Relaxed structures from a DFT study of a free-standing 4.95 nm thick (111) film of Al3Sc (Pm-3m); 21 atomic layers

They can include metastable forms, forms that only their symmetry keeps from distorting, and reference structures, such as a clean host or a free molecule. Many lattices were held, and may come from another functional.

A film (63 Al and 21 Sc atoms), relaxed in PBEsol:
84
Lattice="5.7793 0 0 2.8897 5.0051 0 0 0 62.2" pbc="T T F"
Al 1.425 0.823 7.399
Al 4.354 0.823 7.399
Al 2.89 3.36 7.399
Sc 5.779 3.337 7.574
Al 5.779 1.638 9.844
Al 4.308 4.186 9.844
Al 7.251 4.186 9.844
Sc 2.89 1.668 9.928
Al 4.336 2.503 12.244
Al 7.223 2.503 12.244
Al 5.779 5.004 12.244
Sc 0 0 12.252
Al 1.447 0.836 14.601
Al 4.332 0.836 14.601
Al 2.89 3.334 14.601
Sc 5.779 3.337 14.616
Sc 2.89 1.668 16.972
Al 5.779 1.669 16.961
Al 4.335 4.171 16.961
Al 7.224 4.171 16.961
Sc 0 0 19.323
Al 2.89 0 19.321
Al 1.445 2.502 19.321
Al 4.334 2.502 19.321
Al 1.445 0.834 21.677
Al 4.334 0.834 21.677
Al 2.89 3.336 21.677
Sc 5.779 3.337 21.677
Sc 2.89 1.668 24.032
Al 5.779 1.667 24.032
Al 4.334 4.171 24.032
Al 7.225 4.171 24.032
Sc 0 0 26.388
Al 2.89 0 26.386
Al 1.445 2.502 26.386
Al 4.334 2.502 26.386
Al 1.445 0.834 28.743
Al 4.334 0.834 28.743
Al 2.89 3.337 28.743
Sc 5.779 3.337 28.743
Sc 2.89 1.668 31.1
Al 5.779 1.668 31.1
Al 4.334 4.171 31.1
Al 7.224 4.171 31.1
Sc 0 0 33.457
Al 2.89 0 33.457
Al 1.445 2.503 33.457
Al 4.334 2.503 33.457
Al 1.445 0.834 35.814
Al 4.334 0.834 35.814
Al 2.89 3.336 35.814
Sc 5.779 3.337 35.812
Sc 2.89 1.668 38.168
Al 5.779 1.669 38.168
Al 4.335 4.17 38.168
Al 7.223 4.17 38.168
Sc 0 0 40.523
Al 2.89 0.001 40.523
Al 1.445 2.502 40.523
Al 4.334 2.502 40.523
Al 1.445 0.834 42.879
Al 4.334 0.834 42.879
Al 2.89 3.336 42.879
Sc 5.779 3.337 42.877
Sc 2.89 1.668 45.228
Al 5.779 1.668 45.239
Al 4.334 4.171 45.239
Al 7.224 4.171 45.239
Sc 0 0 47.584
Al 2.89 0.003 47.599
Al 1.447 2.501 47.599
Al 4.332 2.501 47.599
Sc 5.779 3.337 49.948
Al 1.444 0.833 49.956
Al 4.336 0.833 49.956
Al 2.89 3.338 49.956
Sc 2.89 1.668 52.272
Al 5.779 1.699 52.356
Al 4.361 4.156 52.356
Al 7.198 4.156 52.356
Sc 0 0 54.626
Al 4.354 2.514 54.801
Al 7.204 2.514 54.801
Al 5.779 4.982 54.801

A film (63 Al and 21 Sc atoms), relaxed in r2SCAN:
84
Lattice="5.7793 0 0 2.8897 5.0051 0 0 0 62.2" pbc="T T F"
Al 1.421 0.82 7.4
Al 4.359 0.82 7.4
Al 2.89 3.365 7.4
Sc 5.779 3.337 7.559
Al 5.779 1.639 9.844
Al 4.309 4.186 9.844
Al 7.25 4.186 9.844
Sc 2.89 1.668 9.914
Sc 0 0 12.245
Al 4.337 2.504 12.244
Al 7.222 2.504 12.244
Al 5.779 5.002 12.244
Al 1.448 0.836 14.601
Al 4.332 0.836 14.601
Al 2.89 3.333 14.601
Sc 5.779 3.337 14.614
Sc 2.89 1.668 16.967
Al 5.779 1.668 16.962
Al 4.334 4.171 16.962
Al 7.225 4.171 16.962
Sc 0 0 19.319
Al 2.89 0.001 19.322
Al 1.446 2.502 19.322
Al 4.333 2.502 19.322
Al 1.445 0.834 21.676
Al 4.334 0.834 21.676
Al 2.89 3.336 21.676
Sc 5.779 3.337 21.678
Sc 2.89 1.668 24.031
Al 5.779 1.668 24.032
Al 4.334 4.171 24.032
Al 7.224 4.171 24.032
Sc 0 0 26.389
Al 2.89 0 26.388
Al 1.445 2.503 26.388
Al 4.335 2.503 26.388
Al 1.445 0.834 28.743
Al 4.335 0.834 28.743
Al 2.89 3.337 28.743
Sc 5.779 3.337 28.744
Sc 2.89 1.668 31.1
Al 5.779 1.668 31.1
Al 4.334 4.171 31.1
Al 7.224 4.171 31.1
Sc 0 0 33.456
Al 2.89 0 33.457
Al 1.445 2.503 33.457
Al 4.335 2.503 33.457
Al 1.445 0.834 35.812
Al 4.335 0.834 35.812
Al 2.89 3.337 35.812
Sc 5.779 3.337 35.811
Sc 2.89 1.668 38.169
Al 5.779 1.668 38.168
Al 4.335 4.171 38.168
Al 7.224 4.171 38.168
Sc 0 0 40.522
Al 2.89 0 40.524
Al 1.445 2.502 40.524
Al 4.334 2.502 40.524
Al 1.446 0.835 42.878
Al 4.333 0.835 42.878
Al 2.89 3.335 42.878
Sc 5.779 3.337 42.881
Sc 2.89 1.668 45.233
Al 5.779 1.669 45.238
Al 4.335 4.171 45.238
Al 7.224 4.171 45.238
Sc 0 0 47.586
Al 2.89 0.003 47.599
Al 1.448 2.501 47.599
Al 4.332 2.501 47.599
Al 1.443 0.833 49.956
Al 4.337 0.833 49.956
Al 2.89 3.339 49.956
Sc 5.779 3.337 49.955
Sc 2.89 1.668 52.286
Al 5.779 1.698 52.356
Al 4.36 4.156 52.356
Al 7.198 4.156 52.356
Sc 0 0 54.641
Al 4.359 2.517 54.8
Al 7.2 2.517 54.8
Al 5.779 4.977 54.8
